Relaxed structures: Cmcm BaPd(010) on Pnnm PtGe2(101)

2 cells of BaPd(010) on 1 of PtGe2(101), with [101] along [010]; the film is strained by +2.7% and −3.5% in the plane and +0.9% along its normal. The learned potential PET-MAD placed the film on the substrate, for up to three pairs of terminations. DFT then relaxed up to 6 Å on each side of the interface, with the rest of the substrate held and the rest of the film rigid, and the same atoms of each slab alone.

The interface (8 Ba, 20 Ge, 8 Pd and 10 Pt atoms), relaxed in r2SCAN+rVV10:
46
Lattice="6.2158 0 0 0 6.4652 0 0 0 35.84" pbc="T T F"
Ge 0.83 1.388 6.649
Ge 2.301 4.624 6.646
Pt 3.066 2.34 7.004
Pt 0.062 5.572 7.004
Ge 3.967 0.017 7.12
Ge 5.377 3.249 7.117
Ge 2.303 3.183 9.178
Ge 0.808 6.415 9.184
Pt 3.123 0.797 9.52
Pt 6.203 4.026 9.52
Ge 5.404 1.696 9.913
Ge 3.921 4.928 9.912
Ge 2.319 1.815 11.704
Ge 0.789 5.048 11.704
Pt 0 2.671 12.141
Pt 3.108 5.904 12.141
Ge 5.427 0.295 12.577
Ge 3.897 3.527 12.577
Ge 2.311 0.46 14.332
Ge 0.808 3.691 14.33
Pt 0.018 1.337 14.753
Pt 3.099 4.569 14.752
Ge 3.93 2.164 15.145
Ge 5.404 5.395 15.138
Ge 0.837 2.207 16.984
Ge 2.271 5.44 16.985
Pt 3.187 3.035 17.288
Pt 6.138 6.258 17.288
Ge 3.709 0.78 18.182
Ge 5.606 3.995 18.18
Ba 0.208 1.043 20.1
Ba 2.893 4.301 20.1
Pd 3.278 0.986 20.731
Pd 6.014 4.202 20.718
Pd 1.611 2.615 22.515
Pd 4.726 5.865 22.528
Ba 4.712 2.631 23.304
Ba 1.607 5.861 23.377
Ba 1.61 2.627 25.927
Ba 4.718 5.859 25.927
Pd 4.722 2.635 26.757
Pd 1.614 5.867 26.757
Pd 0.056 1.014 28.301
Pd 3.164 4.247 28.301
Ba 3.165 1.015 29.283
Ba 0.057 4.248 29.283

The strained slab of Cmcm BaPd(010) alone (8 Ba and 8 Pd atoms), relaxed in r2SCAN+rVV10:
16
Lattice="6.2158 0 0 0 6.4652 0 0 0 22.4" pbc="T T F"
Ba 0.054 1.003 6.531
Ba 3.162 4.236 6.531
Pd 3.161 1.004 7.49
Pd 0.053 4.237 7.49
Pd 1.608 2.621 9.073
Pd 4.716 5.854 9.073
Ba 4.716 2.619 9.897
Ba 1.608 5.851 9.897
Ba 1.607 2.617 12.491
Ba 4.715 5.85 12.491
Pd 4.718 2.625 13.32
Pd 1.61 5.858 13.32
Pd 0.052 1.005 14.865
Pd 3.16 4.238 14.865
Ba 3.162 1.006 15.846
Ba 0.054 4.239 15.846
